Relaxed surfaces of OF2 (Aea2)

Miller indices refer to the conventional cell with roughly a = 5.7 Å, b = 6.3 Å, c = 5.4 Å. A slab's termination, or an adsorbate's site, needn't be the most stable one. Unless it was free, the lattice is the bulk crystal's, which may come from another functional.

A (100) slab (12 F and 6 O atoms), relaxed in r2SCAN:
18
Lattice="4.077 0 0 -0.617 4.03 0 0 0 27.9507" pbc="T T F"
F 2.907 2.487 6.824
F 1.249 3.877 7.241
O 1.705 2.584 7.535
F -0.138 0.918 9.218
O 3.495 3.674 9.776
F 0.693 3.735 10.361
F 3.015 1.712 11.991
O 1.742 1.664 12.578
F 1.6 2.929 13.168
F -0.13 0.914 14.783
O 3.472 3.679 15.373
F 0.668 3.727 15.96
F 3.04 1.72 17.59
O 1.765 1.659 18.175
F 1.592 2.933 18.732
O -0.025 0.569 20.415
F 3.596 1.862 20.709
F 1.177 0.472 21.127

A (110) slab (20 F and 10 O atoms), relaxed in r2SCAN:
30
Lattice="5.3115 0 0 0 8.3304 0 0 0 23.2321" pbc="T T F"
F 1.36 2.285 6.806
F 0.829 4.417 7.023
F 1.668 7.393 7.106
O 0.336 7.523 7.525
O 0.648 3.165 7.631
F 3.595 4.928 8.312
F 0.358 7.073 8.852
F 3.203 2.2 9.242
O 2.67 5.248 9.316
F 3.287 0.05 9.727
O 2.414 1.146 9.73
F 3.361 4.97 10.506
F 0.579 3.189 10.557
F 0.751 5.943 11.536
O 5.024 2.877 11.616
O 5.196 7.042 11.616
F 0.751 8.142 11.696
F 3.361 0.784 12.726
F 0.579 2.566 12.675
O 2.414 4.608 13.502
F 3.287 5.705 13.505
O 2.67 0.507 13.916
F 3.203 3.555 13.99
F 0.358 7.012 14.38
F 3.595 0.827 14.92
O 0.648 2.59 15.602
O 0.336 6.562 15.707
F 1.668 6.692 16.126
F 0.829 1.338 16.209
F 1.36 3.469 16.427

A (111) slab (20 F and 10 O atoms), relaxed in r2SCAN with the first 12 atoms held:
30
Lattice="4.077 0 0 0.617 6.882 0 0 0 27.5634" pbc="T T F"
F 0.955 2.035 10.66
F 3.302 6.435 11.353
F 4.097 3.826 12.944
O 0.479 0.895 13.249
O 2.826 4.336 13.249
F 1.75 1.345 13.637
F 0.955 6.557 13.927
F 2.685 4.076 14.62
F 3.48 1.466 16.21
O 2.209 1.976 16.516
O 4.556 5.417 16.516
F 1.75 5.867 16.904
F 1.016 1.963 6.504
F 3.469 6.123 6.54
O 3.808 2.428 6.825
O 2.213 6.081 7.164
F 2.093 4.747 7.582
F 3.538 1.837 8.066
F 4.563 6.106 9.573
O 1.165 3.242 9.978
O 3.352 6.693 9.979
F 2.435 3.651 10.408
F 4.421 4.189 17.178
F 2.065 1.713 17.883
F 3.569 5.963 19.438
O 2.286 6.434 19.77
O 3.912 3.082 19.879
F 1.132 3.476 20.239
F 3.806 1.781 20.389
F 2.244 6.328 21.163

A (211) slab (20 F and 10 O atoms), relaxed in r2SCAN with the first 11 atoms held:
30
Lattice="4.077 0 0 1.234 9.8023 0 0 0 24.347" pbc="T T F"
O 1.713 3.121 10.997
F 4.536 8.977 11.056
F 1.572 1.745 11.23
F 2.984 3.416 11.513
F 1.254 5.987 11.686
O 4.06 6.366 12.144
F 3.919 5.663 13.35
O 2.331 9.61 13.291
F 2.189 8.234 13.523
F 2.367 0.103 13.807
F 0.637 2.673 13.98
F 3.815 0.422 6.423
O 2.53 0.211 6.944
F 3.656 8.618 7.008
F 1.322 2.919 7.104
O 4.124 3.286 7.561
F 3.937 2.495 8.702
O 2.371 6.445 8.784
F 2.201 5.065 8.966
F 3.67 6.685 9.252
F 1.811 9.296 9.34
O 4.641 9.689 9.855
O 3.443 3.041 14.454
O 1.707 6.269 15.543
F 3.332 2.359 15.67
F 1.542 4.91 15.845
F 2.938 6.596 16.131
O 4.938 9.119 16.398
F 2.163 9.645 16.401
F 4.855 8.422 17.609

A (010) slab (40 F and 20 O atoms), relaxed in r2SCAN with the first 28 atoms held:
60
Lattice="5.5787 0 0 0 10.623 0 0 0 29.2174" pbc="T T F"
F 3.381 1.815 11.666
F 4.987 4.47 11.666
F 3.381 7.126 11.666
F 4.987 9.782 11.666
O 0 0.025 12.597
O 2.789 2.681 12.597
O 0 5.337 12.597
O 2.789 7.993 12.597
F 2.197 1.815 13.527
F 0.592 4.47 13.527
F 2.197 7.126 13.527
F 0.592 9.782 13.527
F 4.987 1.815 14.759
F 3.381 4.47 14.759
F 4.987 7.126 14.759
F 3.381 9.782 14.759
O 2.789 0.025 15.69
O 0 2.681 15.69
O 2.789 5.337 15.69
O 0 7.993 15.69
F 0.592 1.815 16.621
F 2.197 4.47 16.621
F 0.592 7.126 16.621
F 2.197 9.782 16.621
F 3.381 1.815 17.852
F 4.987 4.47 17.852
F 3.381 7.126 17.852
F 4.987 9.782 17.852
O 3.166 8.314 6.179
F 4.686 8.32 6.622
F 2.426 6.25 6.765
O 2.496 7.795 7.018
F 5.1 1.898 8.461
F 2.899 3.88 8.516
F 3.67 9.905 8.667
F 4.623 6.594 9.124
O 2.271 4.922 9.213
O 0.019 7.589 9.274
O 2.885 0.124 9.472
O 5.555 2.714 9.506
F 2.159 9.855 10.272
F 0.555 1.808 10.405
F 0.791 7.136 10.357
F 2.189 4.434 10.527
O 0.102 5.229 18.806
O 2.809 2.467 18.954
O 4.839 10.467 19.067
O 3.403 7.591 19.173
F 2.231 8.349 19.276
F 1.888 1.532 19.451
F 0.22 4.359 19.897
F 0.103 9.77 19.947
F 3.03 5.483 20.467
F 2.939 4.295 21.218
O 4.847 1.843 21.259
F 3.545 9.34 21.834
F 3.657 1.773 21.998
O 2.259 9.88 21.979
F 0.235 1.336 22.136
F 1.457 8.765 22.258
